Relaxed structures from a DFT study of a free-standing (111) film of 8 cation layers cut from cubic (Fm-3m) ZrO2; bare

They can include metastable forms, forms that only their symmetry keeps from distorting, and reference structures, such as a clean host or a free molecule. Many lattices were held, and may come from another functional. Learned potentials proposed many of the starting structures, and made any amorphous part.

A film (64 O and 32 Zr atoms), relaxed in r2SCAN+rVV10:
96
Lattice="7.1838 0 0 3.5919 6.2214 0 0 0 36.6" pbc="T T F"
O 2.178 1.172 7.003
O 7.565 4.283 7.003
O 5.501 1.075 7.201
O 3.705 4.186 7.201
Zr 3.774 2.14 7.852
Zr 7.389 2.214 7.935
Zr 5.594 5.325 7.935
Zr 9.162 5.25 7.852
O 0.375 0.206 8.543
O 5.763 3.317 8.544
O 1.876 3.105 8.763
O 7.264 6.215 8.764
O 3.937 2.229 9.948
O 9.325 5.34 9.948
O 7.21 2.073 10.188
O 5.414 5.184 10.189
Zr 0.166 0.08 10.824
Zr 3.767 0.076 10.831
Zr 1.971 3.187 10.831
Zr 5.554 3.19 10.824
O 2.121 1.201 11.444
O 7.509 4.311 11.443
O 5.401 1.011 11.709
O 3.605 4.121 11.709
O 0.307 0.147 12.923
O 5.695 3.258 12.923
O 8.945 3.066 13.207
O 7.149 6.176 13.207
Zr 1.92 1.084 13.828
Zr 5.501 1.077 13.796
Zr 3.705 4.187 13.796
Zr 7.308 4.194 13.829
O 3.876 2.211 14.419
O 9.264 5.322 14.419
O 7.117 2.007 14.706
O 5.321 5.118 14.706
O 2.045 1.152 15.908
O 7.432 4.263 15.907
O 5.282 0.948 16.198
O 3.486 4.058 16.198
Zr 3.659 2.083 16.824
Zr 7.229 2.073 16.781
Zr 5.433 5.183 16.781
Zr 9.047 5.193 16.824
O 0.218 0.099 17.406
O 5.606 3.209 17.406
O 8.841 3.004 17.698
O 7.045 6.115 17.698
O 3.772 2.151 18.899
O 9.16 5.262 18.899
O 7.008 1.945 19.192
O 5.211 5.056 19.192
Zr 1.772 3.07 19.773
Zr 5.385 3.082 19.818
Zr 3.589 6.193 19.818
Zr 7.16 6.181 19.773
O 1.944 1.096 20.399
O 7.332 4.207 20.399
O 5.181 0.891 20.691
O 3.386 4.002 20.691
O 0.11 0.036 21.893
O 5.498 3.147 21.893
O 8.738 2.945 22.179
O 6.942 6.055 22.179
Zr 1.726 0.969 22.801
Zr 5.304 0.965 22.77
Zr 3.508 4.076 22.77
Zr 7.114 4.08 22.801
O 3.667 2.094 23.391
O 9.055 5.205 23.391
O 6.921 1.894 23.675
O 5.125 5.005 23.675
O 1.832 1.024 24.889
O 7.22 4.134 24.889
O 5.1 0.852 25.155
O 3.304 3.962 25.155
Zr 3.455 1.976 25.768
Zr 7.047 1.988 25.774
Zr 5.251 5.099 25.774
Zr 8.843 5.087 25.768
O 5.391 3.105 26.409
O 3.595 6.216 26.409
O 8.691 2.899 26.65
O 6.895 6.01 26.65
O 3.579 2.009 27.835
O 8.967 5.12 27.835
O 6.831 1.871 28.055
O 5.036 4.981 28.055
Zr 5.174 3.029 28.664
Zr 8.847 3 28.745
Zr 7.052 6.111 28.745
Zr 10.562 6.14 28.664
O 1.722 0.973 29.397
O 7.109 4.084 29.397
O 5.101 0.775 29.597
O 3.305 3.886 29.597

A film (64 O and 32 Zr atoms), relaxed in r2SCAN+rVV10 with its symmetry held:
96
Lattice="7.1838 0 0 3.5919 6.2214 0 0 0 36" pbc="T T F"
O 1.796 1.037 6.989
O 5.388 1.037 6.989
O 3.592 4.148 6.989
O 7.184 4.148 6.989
Zr 3.592 2.074 7.775
Zr 7.184 2.074 7.775
Zr 5.388 5.184 7.775
Zr 8.98 5.184 7.775
O 0 0 8.51
O 3.592 0 8.51
O 1.796 3.111 8.51
O 5.388 3.111 8.51
O 3.592 2.074 9.919
O 7.184 2.074 9.919
O 5.388 5.184 9.919
O 8.98 5.184 9.919
Zr 0 0 10.659
Zr 3.592 0 10.659
Zr 1.796 3.111 10.659
Zr 5.388 3.111 10.659
O 1.796 1.037 11.391
O 5.388 1.037 11.391
O 3.592 4.148 11.391
O 7.184 4.148 11.391
O 0 0 12.87
O 3.592 0 12.87
O 1.796 3.111 12.87
O 5.388 3.111 12.87
Zr 1.796 1.037 13.601
Zr 5.388 1.037 13.601
Zr 3.592 4.148 13.601
Zr 7.184 4.148 13.601
O 3.592 2.074 14.335
O 7.184 2.074 14.335
O 5.388 5.184 14.335
O 8.98 5.184 14.335
O 1.796 1.037 15.799
O 5.388 1.037 15.799
O 3.592 4.148 15.799
O 7.184 4.148 15.799
Zr 3.592 2.074 16.533
Zr 7.184 2.074 16.533
Zr 5.388 5.184 16.533
Zr 8.98 5.184 16.533
O 0 0 17.266
O 3.592 0 17.266
O 1.796 3.111 17.266
O 5.388 3.111 17.266
O 3.592 2.074 18.734
O 7.184 2.074 18.734
O 5.388 5.184 18.734
O 8.98 5.184 18.734
Zr 0 0 19.467
Zr 3.592 0 19.467
Zr 1.796 3.111 19.467
Zr 5.388 3.111 19.467
O 1.796 1.037 20.201
O 5.388 1.037 20.201
O 3.592 4.148 20.201
O 7.184 4.148 20.201
O 0 0 21.665
O 3.592 0 21.665
O 1.796 3.111 21.665
O 5.388 3.111 21.665
Zr 1.796 1.037 22.399
Zr 5.388 1.037 22.399
Zr 3.592 4.148 22.399
Zr 7.184 4.148 22.399
O 3.592 2.074 23.13
O 7.184 2.074 23.13
O 5.388 5.184 23.13
O 8.98 5.184 23.13
O 1.796 1.037 24.609
O 5.388 1.037 24.609
O 3.592 4.148 24.609
O 7.184 4.148 24.609
Zr 3.592 2.074 25.341
Zr 7.184 2.074 25.341
Zr 5.388 5.184 25.341
Zr 8.98 5.184 25.341
O 0 0 26.081
O 3.592 0 26.081
O 1.796 3.111 26.081
O 5.388 3.111 26.081
O 3.592 2.074 27.49
O 7.184 2.074 27.49
O 5.388 5.184 27.49
O 8.98 5.184 27.49
Zr 0 0 28.225
Zr 3.592 0 28.225
Zr 1.796 3.111 28.225
Zr 5.388 3.111 28.225
O 1.796 1.037 29.011
O 5.388 1.037 29.011
O 3.592 4.148 29.011
O 7.184 4.148 29.011

A film (64 O and 32 Zr atoms), relaxed in r2SCAN+rVV10:
96
Lattice="7.1838 0 0 3.5919 6.2214 0 0 0 36.6" pbc="T T F"
O 2.099 1.268 7.017
O 7.485 4.381 7.015
O 5.47 1.092 7.212
O 3.676 4.202 7.212
Zr 3.733 2.172 7.863
Zr 7.397 2.162 7.946
Zr 5.601 5.273 7.946
Zr 9.121 5.283 7.863
O 0.355 0.198 8.552
O 5.746 3.31 8.555
O 3.623 0.046 8.771
O 1.825 3.159 8.77
O 3.892 2.268 9.957
O 9.281 5.378 9.958
O 7.192 2.074 10.194
O 5.394 5.186 10.194
Zr 0.145 0.081 10.828
Zr 3.74 0.09 10.838
Zr 1.944 3.201 10.837
Zr 5.533 3.192 10.829
O 7.48 4.323 11.448
O 2.094 1.213 11.45
O 5.368 1.039 11.713
O 3.573 4.148 11.713
O 0.277 0.168 12.927
O 5.666 3.279 12.929
O 8.92 3.082 13.209
O 7.125 6.191 13.209
Zr 1.895 1.099 13.83
Zr 5.477 1.094 13.801
Zr 3.681 4.205 13.801
Zr 7.283 4.21 13.83
O 3.849 2.228 14.422
O 9.238 5.339 14.424
O 7.093 2.026 14.708
O 5.296 5.139 14.708
O 2.019 1.17 15.91
O 7.406 4.281 15.909
O 5.258 0.968 16.199
O 3.462 4.078 16.199
Zr 3.632 2.103 16.824
Zr 7.205 2.091 16.784
Zr 5.409 5.202 16.784
Zr 9.02 5.214 16.824
O 0.193 0.117 17.407
O 5.582 3.228 17.408
O 8.818 3.023 17.697
O 7.023 6.133 17.698
O 3.748 2.168 18.899
O 9.136 5.279 18.899
O 6.986 1.963 19.191
O 5.19 5.074 19.19
Zr 5.363 3.1 19.816
Zr 8.934 3.088 19.772
Zr 7.138 6.199 19.772
Zr 10.75 6.211 19.816
O 1.921 1.113 20.398
O 7.309 4.224 20.398
O 5.159 0.91 20.687
O 3.364 4.02 20.687
O 0.085 0.054 21.89
O 5.473 3.165 21.891
O 8.716 2.962 22.176
O 6.921 6.072 22.176
Zr 1.702 0.986 22.799
Zr 5.283 0.977 22.766
Zr 3.487 4.088 22.766
Zr 7.09 4.096 22.799
O 3.646 2.106 23.388
O 9.034 5.217 23.389
O 6.898 1.914 23.671
O 5.101 5.025 23.671
O 1.804 1.05 24.886
O 7.192 4.161 24.886
O 5.085 0.861 25.15
O 3.289 3.972 25.15
Zr 3.44 1.985 25.763
Zr 7.04 1.983 25.77
Zr 5.244 5.093 25.77
Zr 8.828 5.096 25.763
O 5.383 3.099 26.405
O 3.587 6.21 26.405
O 8.659 2.942 26.643
O 6.863 6.052 26.643
O 3.535 2.064 27.829
O 8.923 5.175 27.829
O 6.831 1.857 28.047
O 5.035 4.967 28.047
Zr 5.202 2.962 28.655
Zr 8.821 3.03 28.738
Zr 7.026 6.141 28.738
Zr 10.59 6.073 28.655
O 1.705 0.985 29.388
O 7.093 4.096 29.388
O 5.033 0.883 29.585
O 3.238 3.993 29.585
